Relaxed structures from a DFT study of In on Si's site at the Frank partial of interstitial type in Si (Fd-3m)

They can include metastable forms and reference structures, such as a clean host or a free molecule. Learned potentials proposed many of the starting structures, and made any amorphous part.

The defect in the dipole's cell (InSi623, charge -1), relaxed in r2SCAN:
624
Lattice="20.0514 -20.3168 -0.0005 20.2121 20.3168 -0.0013 0 0 15.3992" pbc="T T T"
Si 25.354 -12.394 0.02
Si 18.645 -9.758 0.019
Si 14.114 -9.159 0.004
Si 20.894 -9.011 0.038
Si 14.133 -6.768 0.042
Si 25.565 6.783 0.036
Si 18.799 9.02 0.037
Si 25.583 9.176 0
Si 21.048 9.769 0.015
Si 14.336 12.398 0.018
Si 25.369 -10.052 0.056
Si 27.654 -9.523 0.1
Si 27.649 -7.143 0.111
Si 20.92 -6.659 0.077
Si 29.91 -6.551 0.119
Si 23.198 -5.972 0.096
Si 16.367 -5.896 0.066
Si 23.248 -3.594 0.135
Si 16.382 -3.516 0.117
Si 11.799 -2.811 0.12
Si 18.66 -2.737 0.125
Si 21.038 2.748 0.123
Si 27.917 2.811 0.105
Si 23.317 3.528 0.11
Si 16.451 3.604 0.137
Si 23.331 5.909 0.062
Si 16.495 5.979 0.097
Si 9.776 6.563 0.129
Si 18.774 6.669 0.075
Si 12.04 7.145 0.116
Si 12.037 9.527 0.098
Si 14.322 10.055 0.056
Si 29.941 -4.152 0.156
Si 25.535 -2.886 0.152
Si 18.711 -0.365 0.188
Si 20.986 0.376 0.186
Si 14.164 2.896 0.166
Si 9.756 4.166 0.176
Si 25.531 -0.462 0.266
Si 14.174 0.474 0.278
Si 11.914 -0.294 0.425
Si 27.804 0.285 0.377
Si 8.302 -1.339 1.474
Si 6.015 -1.135 1.599
Si 31.444 1.457 1.604
Si 33.769 -1.118 1.698
Si 5.954 1.126 1.657
Si 33.706 1.15 1.651
Si 3.844 1.955 1.741
Si 37.802 1.979 1.733
Si 22.088 18.35 1.734
Si 19.74 -19.146 1.752
Si 17.554 -15.995 1.839
Si 6.387 -4.768 1.84
Si 8.505 -3.634 1.84
Si 35.872 -1.942 1.771
Si 22.131 16.008 1.835
Si 19.94 19.158 1.754
Si 24.116 -16.062 1.87
Si 19.75 -15.204 1.856
Si 26.44 -13.252 1.943
Si 13.088 -13.183 1.872
Si 19.751 -12.872 1.898
Si 15.268 -12.218 1.892
Si 21.985 -12.144 1.919
Si 15.274 -9.864 1.927
Si 10.807 -9.573 1.891
Si 17.501 -9.013 1.947
Si 10.856 -7.195 1.887
Si 33.34 -4.762 1.914
Si 35.629 -4.243 1.873
Si 31.204 3.728 1.877
Si 6.36 4.74 1.898
Si 33.322 4.817 1.855
Si 28.842 7.21 1.88
Si 22.196 9.029 1.943
Si 28.887 9.588 1.887
Si 24.425 9.886 1.921
Si 17.705 12.155 1.918
Si 24.433 12.244 1.885
Si 19.94 12.884 1.896
Si 26.615 13.223 1.864
Si 19.936 15.216 1.853
Si 28.738 -10.441 2.028
Si 22.009 -9.808 1.96
Si 24.284 -9.181 1.983
Si 30.998 -7.489 2.03
Si 24.309 -6.817 2.017
Si 17.518 -6.653 1.988
Si 26.589 -6.197 2.039
Si 12.976 -6.03 1.97
Si 19.779 -5.88 2.005
Si 12.967 -3.593 2.035
Si 19.813 -3.517 2.046
Si 15.227 -2.735 2.048
Si 24.474 2.745 2.039
Si 19.884 3.528 2.044
Si 26.737 3.598 2.016
Si 19.916 5.892 2.003
Si 26.724 6.038 1.961
Si 13.107 6.209 2.044
Si 22.179 6.667 1.983
Si 15.388 6.826 2.019
Si 8.693 7.497 2.04
Si 15.41 9.189 1.983
Si 17.685 9.819 1.959
Si 10.953 10.448 2.026
Si 13.257 13.238 1.956
Si 26.632 -3.788 2.07
Si 28.913 -3.143 2.121
Si 22.1 -2.788 2.061
Si 22.123 -0.412 2.119
Si 17.569 0.422 2.12
Si 17.595 2.798 2.064
Si 10.791 3.158 2.135
Si 13.069 3.802 2.081
Si 15.303 -0.34 2.175
Si 24.387 0.349 2.16
Si 28.84 -0.705 2.407
Si 10.876 0.72 2.425
Si 8.827 -0.067 3.336
Si 30.877 0.091 3.369
Si 5.036 -1.925 3.546
Si 32.548 -1.579 3.605
Si 7.153 1.596 3.577
Si 34.692 1.939 3.58
Si 20.756 -18.343 3.682
Si 2.881 -1.159 3.65
Si 36.872 -1.142 3.688
Si 2.842 1.155 3.665
Si 36.839 1.172 3.671
Si 18.951 18.352 3.696
Si 20.828 -16 3.777
Si 23.045 -15.263 3.798
Si 16.47 -15.225 3.775
Si 16.431 -12.903 3.813
Si 23.077 -12.949 3.841
Si 18.643 -12.097 3.829
Si 11.952 -10.226 3.821
Si 9.707 -6.54 3.802
Si 5.182 -4.215 3.755
Si 9.728 -4.15 3.788
Si 32.254 -3.869 3.82
Si 7.444 3.882 3.82
Si 29.956 4.201 3.805
Si 34.518 4.231 3.766
Si 29.977 6.581 3.813
Si 32.12 7.729 3.8
Si 25.582 9.176 3.848
Si 27.741 10.249 3.813
Si 21.051 12.111 3.824
Si 27.786 12.613 3.793
Si 23.264 12.919 3.806
Si 16.617 12.958 3.843
Si 23.227 15.241 3.765
Si 16.646 15.272 3.799
Si 18.864 16.01 3.778
Si 25.356 -12.391 3.869
Si 25.372 -10.048 3.906
Si 18.648 -9.756 3.869
Si 27.657 -9.517 3.948
Si 14.113 -9.161 3.855
Si 20.896 -9.008 3.888
Si 14.132 -6.769 3.893
Si 20.922 -6.657 3.926
Si 23.201 -5.969 3.945
Si 16.366 -5.897 3.916
Si 23.33 5.909 3.91
Si 16.494 5.98 3.947
Si 18.773 6.669 3.925
Si 25.566 6.782 3.883
Si 18.798 9.02 3.886
Si 12.037 9.527 3.948
Si 21.047 9.77 3.864
Si 14.324 10.048 3.911
Si 14.341 12.387 3.878
Si 27.655 -7.134 3.961
Si 29.92 -6.553 3.972
Si 29.94 -4.156 4.013
Si 23.246 -3.592 3.982
Si 16.381 -3.517 3.966
Si 25.533 -2.883 4.003
Si 11.798 -2.811 3.969
Si 18.658 -2.738 3.974
Si 18.706 -0.365 4.038
Si 20.98 0.376 4.034
Si 21.036 2.748 3.972
Si 27.898 2.83 3.959
Si 14.163 2.895 4.015
Si 23.316 3.528 3.957
Si 16.45 3.604 3.986
Si 9.756 4.165 4.026
Si 9.776 6.562 3.979
Si 12.039 7.144 3.966
Si 25.521 -0.46 4.111
Si 14.172 0.474 4.127
Si 27.784 0.307 4.25
Si 11.912 -0.294 4.274
Si 8.302 -1.338 5.323
Si 31.394 1.352 5.338
Si 6.015 -1.136 5.449
Si 33.742 -1.111 5.537
Si 5.952 1.126 5.506
Si 33.685 1.152 5.471
Si 19.763 -19.147 5.614
Si 35.852 -1.943 5.603
Si 3.842 1.956 5.591
Si 37.833 1.983 5.602
Si 22.099 18.348 5.591
Si 19.955 19.158 5.615
Si 24.116 -16.061 5.72
Si 17.564 -15.992 5.694
Si 19.757 -15.201 5.709
Si 13.077 -13.206 5.721
Si 19.754 -12.87 5.75
Si 15.261 -12.23 5.741
Si 10.806 -9.57 5.745
Si 10.855 -7.192 5.739
Si 6.387 -4.766 5.689
Si 33.332 -4.73 5.748
Si 35.628 -4.244 5.721
Si 8.505 -3.633 5.69
Si 31.186 3.652 5.692
Si 6.36 4.74 5.747
Si 33.307 4.783 5.696
Si 28.831 7.228 5.744
Si 28.881 9.602 5.745
Si 24.432 12.244 5.734
Si 19.942 12.882 5.748
Si 26.614 13.225 5.713
Si 19.939 15.213 5.707
Si 22.134 16.006 5.687
Si 26.441 -13.251 5.793
Si 21.988 -12.143 5.77
Si 15.27 -9.872 5.777
Si 22.01 -9.807 5.81
Si 24.285 -9.18 5.833
Si 17.498 -9.017 5.797
Si 17.516 -6.656 5.837
Si 12.975 -6.029 5.821
Si 26.717 6.047 5.816
Si 22.178 6.668 5.831
Si 22.196 9.03 5.792
Si 15.411 9.185 5.837
Si 17.686 9.818 5.81
Si 24.424 9.887 5.77
Si 17.707 12.153 5.77
Si 13.253 13.26 5.795
Si 28.74 -10.438 5.876
Si 31.001 -7.49 5.883
Si 24.308 -6.817 5.866
Si 26.588 -6.198 5.889
Si 19.779 -5.882 5.854
Si 26.625 -3.789 5.92
Si 12.966 -3.593 5.885
Si 19.811 -3.518 5.895
Si 22.099 -2.788 5.909
Si 15.225 -2.735 5.898
Si 24.467 2.748 5.891
Si 17.594 2.798 5.913
Si 19.881 3.529 5.892
Si 26.728 3.608 5.875
Si 13.069 3.801 5.931
Si 19.915 5.893 5.852
Si 13.107 6.208 5.894
Si 15.388 6.824 5.871
Si 8.693 7.499 5.889
Si 10.955 10.447 5.876
Si 28.904 -3.145 5.97
Si 22.122 -0.411 5.964
Si 15.299 -0.34 6.025
Si 17.563 0.421 5.968
Si 24.389 0.351 6.008
Si 10.791 3.157 5.985
Si 28.814 -0.704 6.255
Si 10.877 0.719 6.275
Si 8.826 -0.068 7.186
Si 30.863 0.078 7.182
Si 5.045 -1.927 7.399
Si 7.153 1.596 7.426
Si 34.658 1.94 7.42
Si 20.768 -18.342 7.542
Si 32.539 -1.583 7.454
Si 2.892 -1.159 7.504
Si 36.845 -1.143 7.528
Si 2.852 1.154 7.521
Si 36.812 1.172 7.507
Si 18.931 18.354 7.539
Si 20.833 -16 7.629
Si 23.049 -15.262 7.649
Si 16.463 -15.227 7.623
Si 5.185 -4.217 7.607
Si 9.727 -4.148 7.638
Si 29.963 4.171 7.637
Si 34.507 4.231 7.614
Si 32.118 7.721 7.648
Si 27.782 12.621 7.645
Si 23.23 15.239 7.617
Si 16.645 15.273 7.65
Si 18.862 16.011 7.627
Si 16.427 -12.905 7.662
Si 23.078 -12.948 7.692
Si 25.357 -12.391 7.719
Si 18.64 -12.099 7.678
Si 11.952 -10.232 7.67
Si 18.646 -9.758 7.718
Si 14.112 -9.163 7.705
Si 20.895 -9.01 7.737
Si 14.131 -6.771 7.743
Si 9.706 -6.537 7.654
Si 32.25 -3.872 7.67
Si 7.443 3.882 7.669
Si 29.983 6.562 7.651
Si 25.56 6.787 7.737
Si 18.8 9.019 7.737
Si 25.579 9.18 7.7
Si 21.049 9.768 7.716
Si 27.735 10.26 7.666
Si 21.054 12.109 7.676
Si 14.336 12.401 7.721
Si 23.267 12.918 7.657
Si 16.616 12.959 7.692
Si 25.372 -10.048 7.755
Si 27.657 -9.518 7.797
Si 27.653 -7.136 7.811
Si 20.92 -6.659 7.776
Si 29.917 -6.553 7.822
Si 23.199 -5.971 7.794
Si 16.365 -5.899 7.766
Si 23.241 -3.595 7.831
Si 16.379 -3.518 7.816
Si 11.798 -2.81 7.82
Si 18.656 -2.739 7.823
Si 21.032 2.749 7.821
Si 27.893 2.826 7.811
Si 23.31 3.531 7.808
Si 16.451 3.602 7.837
Si 23.326 5.911 7.761
Si 16.496 5.976 7.797
Si 9.776 6.562 7.829
Si 18.774 6.668 7.775
Si 12.04 7.144 7.815
Si 12.038 9.525 7.797
Si 14.322 10.056 7.757
Si 29.935 -4.156 7.863
Si 25.526 -2.885 7.854
Si 18.701 -0.367 7.883
Si 20.972 0.376 7.877
Si 14.164 2.895 7.865
Si 9.756 4.165 7.875
Si 25.511 -0.463 7.961
Si 14.173 0.474 7.979
Si 11.914 -0.293 8.126
Si 27.772 0.305 8.101
Si 31.389 1.361 9.139
Si 8.305 -1.337 9.175
Si 6.019 -1.136 9.302
Si 33.677 1.152 9.324
Si 33.727 -1.11 9.394
Si 5.957 1.126 9.359
Si 3.848 1.956 9.445
Si 37.809 1.98 9.445
Si 22.094 18.348 9.435
Si 19.745 -19.147 9.458
Si 17.559 -15.995 9.541
Si 6.388 -4.766 9.542
Si 8.505 -3.633 9.542
Si 35.839 -1.942 9.452
Si 31.179 3.653 9.541
Si 33.301 4.781 9.548
Si 22.133 16.006 9.536
Si 19.948 19.158 9.456
Si 24.117 -16.061 9.571
Si 19.754 -15.204 9.557
Si 26.441 -13.251 9.643
Si 13.075 -13.208 9.572
Si 19.751 -12.873 9.599
Si 15.258 -12.231 9.59
Si 21.986 -12.145 9.619
Si 15.268 -9.873 9.627
Si 10.807 -9.568 9.591
Si 17.496 -9.019 9.646
Si 10.857 -7.191 9.587
Si 33.328 -4.73 9.601
Si 35.625 -4.244 9.571
Si 6.361 4.74 9.598
Si 28.83 7.225 9.579
Si 22.196 9.029 9.644
Si 28.886 9.6 9.585
Si 24.425 9.887 9.624
Si 17.707 12.154 9.619
Si 24.433 12.244 9.587
Si 19.942 12.882 9.596
Si 26.615 13.225 9.568
Si 13.251 13.26 9.644
Si 19.939 15.214 9.555
Si 28.739 -10.44 9.726
Si 22.007 -9.81 9.659
Si 24.283 -9.183 9.682
Si 30.999 -7.494 9.731
Si 24.304 -6.82 9.716
Si 17.514 -6.657 9.687
Si 26.585 -6.202 9.739
Si 12.976 -6.027 9.671
Si 19.776 -5.885 9.704
Si 12.968 -3.592 9.735
Si 19.808 -3.521 9.744
Si 15.227 -2.734 9.748
Si 24.461 2.746 9.738
Si 19.883 3.528 9.745
Si 26.72 3.607 9.724
Si 19.916 5.892 9.704
Si 26.716 6.043 9.663
Si 13.107 6.208 9.744
Si 22.179 6.667 9.684
Si 15.388 6.824 9.718
Si 8.693 7.497 9.738
Si 15.411 9.186 9.681
Si 17.686 9.818 9.659
Si 10.954 10.444 9.725
Si 26.619 -3.795 9.77
Si 28.897 -3.148 9.818
Si 22.093 -2.792 9.759
Si 22.102 -0.416 9.805
Si 24.357 0.348 9.845
Si 17.569 0.422 9.821
Si 17.595 2.798 9.765
Si 10.791 3.158 9.835
Si 13.07 3.802 9.781
Si 15.304 -0.339 9.875
Si 28.799 -0.706 10.094
Si 10.878 0.721 10.126
Si 8.83 -0.067 11.038
Si 30.852 0.096 10.984
Si 5.038 -1.926 11.248
Si 32.516 -1.576 11.312
Si 7.157 1.597 11.278
Si 34.635 1.921 11.294
Si 20.757 -18.344 11.387
Si 2.883 -1.159 11.351
Si 36.85 -1.144 11.37
Si 2.844 1.154 11.367
Si 36.799 1.169 11.357
Si 18.934 18.353 11.383
Si 20.828 -16.002 11.478
Si 23.044 -15.264 11.498
Si 16.459 -15.234 11.47
Si 23.075 -12.951 11.541
Si 16.424 -12.91 11.51
Si 18.637 -12.102 11.527
Si 11.953 -10.227 11.516
Si 9.709 -6.539 11.503
Si 5.183 -4.215 11.457
Si 9.73 -4.15 11.489
Si 32.24 -3.87 11.52
Si 7.444 3.882 11.52
Si 29.937 4.198 11.472
Si 34.505 4.218 11.461
Si 29.973 6.574 11.492
Si 32.113 7.729 11.495
Si 27.743 10.249 11.516
Si 21.052 12.111 11.526
Si 27.788 12.613 11.495
Si 23.265 12.919 11.507
Si 16.615 12.96 11.54
Si 23.228 15.241 11.467
Si 16.643 15.275 11.5
Si 18.861 16.011 11.475
Si 25.354 -12.394 11.568
Si 25.369 -10.052 11.605
Si 18.643 -9.761 11.567
Si 27.654 -9.523 11.646
Si 14.112 -9.159 11.554
Si 20.892 -9.014 11.587
Si 14.133 -6.768 11.592
Si 20.916 -6.663 11.625
Si 23.194 -5.977 11.644
Si 16.366 -5.896 11.616
Si 23.331 5.909 11.612
Si 16.495 5.979 11.647
Si 18.774 6.669 11.626
Si 25.565 6.783 11.588
Si 18.799 9.02 11.587
Si 25.584 9.176 11.55
Si 12.037 9.526 11.648
Si 21.047 9.77 11.566
Si 14.323 10.05 11.603
Si 14.339 12.39 11.564
Si 27.648 -7.144 11.661
Si 29.913 -6.563 11.668
Si 29.928 -4.17 11.706
Si 23.236 -3.601 11.681
Si 16.382 -3.517 11.666
Si 25.519 -2.894 11.703
Si 11.799 -2.81 11.67
Si 18.659 -2.738 11.675
Si 18.709 -0.366 11.738
Si 20.984 0.375 11.735
Si 21.037 2.748 11.673
Si 27.886 2.826 11.656
Si 14.164 2.896 11.715
Si 23.316 3.528 11.662
Si 16.451 3.604 11.687
Si 9.757 4.166 11.725
Si 9.776 6.562 11.679
Si 12.04 7.144 11.666
Si 25.471 -0.47 11.786
Si 14.175 0.475 11.828
Si 27.701 0.3 11.905
Si 11.915 -0.293 11.975
Si 31.336 1.436 12.885
Si 8.303 -1.339 13.024
Si 6.016 -1.135 13.15
Si 5.955 1.126 13.207
Si 33.601 1.134 13.183
Si 19.742 -19.148 13.307
Si 35.834 -1.937 13.287
Si 33.711 -1.13 13.259
Si 3.845 1.955 13.291
Si 37.805 1.976 13.292
Si 22.089 18.349 13.286
Si 19.942 19.158 13.306
Si 24.116 -16.062 13.42
Si 17.553 -15.998 13.391
Si 19.748 -15.207 13.407
Si 13.082 -13.189 13.415
Si 19.747 -12.876 13.448
Si 15.263 -12.22 13.437
Si 10.807 -9.571 13.441
Si 10.858 -7.194 13.437
Si 6.388 -4.768 13.39
Si 33.332 -4.751 13.438
Si 35.622 -4.239 13.418
Si 8.506 -3.635 13.39
Si 31.192 3.695 13.351
Si 6.36 4.74 13.448
Si 33.307 4.808 13.384
Si 28.839 7.212 13.438
Si 28.889 9.589 13.44
Si 24.433 12.244 13.435
Si 19.94 12.884 13.447
Si 26.616 13.223 13.415
Si 19.936 15.216 13.405
Si 22.131 16.007 13.386
Si 26.44 -13.252 13.493
Si 21.981 -12.15 13.469
Si 15.273 -9.866 13.475
Si 22.001 -9.817 13.509
Si 24.274 -9.193 13.532
Si 17.5 -9.014 13.496
Si 17.518 -6.653 13.537
Si 12.976 -6.027 13.52
Si 26.722 6.039 13.515
Si 22.18 6.667 13.533
Si 22.197 9.029 13.493
Si 15.41 9.189 13.533
Si 17.685 9.819 13.509
Si 24.426 9.886 13.471
Si 17.705 12.155 13.468
Si 13.253 13.246 13.483
Si 28.738 -10.44 13.576
Si 30.997 -7.492 13.582
Si 24.292 -6.834 13.566
Si 26.568 -6.224 13.588
Si 19.779 -5.881 13.555
Si 26.606 -3.825 13.616
Si 12.968 -3.592 13.584
Si 19.813 -3.518 13.596
Si 22.101 -2.79 13.612
Si 15.227 -2.734 13.598
Si 24.473 2.744 13.593
Si 17.596 2.798 13.614
Si 19.884 3.528 13.594
Si 26.733 3.604 13.58
Si 13.069 3.802 13.631
Si 19.917 5.892 13.553
Si 13.107 6.209 13.594
Si 15.388 6.826 13.569
Si 8.692 7.498 13.588
Si 10.953 10.446 13.575
Si 28.87 -3.181 13.652
Si 22.126 -0.414 13.667
Si 15.304 -0.339 13.725
Si 24.393 0.348 13.713
Si 17.57 0.422 13.671
Si 10.791 3.158 13.685
Si 28.623 -0.785 13.828
Si 10.877 0.72 13.975
Si 8.828 -0.068 14.886
In 30.778 0.079 14.948
Si 5.038 -1.927 15.096
Si 7.154 1.597 15.126
Si 34.617 1.94 15.111
Si 20.758 -18.345 15.233
Si 32.598 -1.696 15.203
Si 2.884 -1.159 15.2
Si 36.832 -1.143 15.22
Si 2.845 1.154 15.215
Si 36.779 1.172 15.198
Si 18.922 18.359 15.233
Si 20.828 -16.002 15.327
Si 23.044 -15.264 15.348
Si 16.453 -15.23 15.319
Si 5.183 -4.216 15.305
Si 9.729 -4.151 15.338
Si 29.992 4.16 15.334
Si 34.492 4.234 15.307
Si 29.999 6.552 15.347
Si 32.123 7.728 15.346
Si 27.787 12.613 15.344
Si 23.227 15.241 15.316
Si 16.641 15.276 15.346
Si 18.857 16.015 15.325
Si 23.075 -12.951 15.391
Si 16.424 -12.906 15.359
Si 18.638 -12.1 15.377
Si 11.955 -10.228 15.366
Si 9.708 -6.54 15.352
Si 32.268 -3.949 15.38
Si 7.444 3.882 15.369
Si 27.741 10.249 15.363
Si 21.052 12.11 15.374
Si 23.265 12.919 15.356
Si 16.614 12.961 15.39
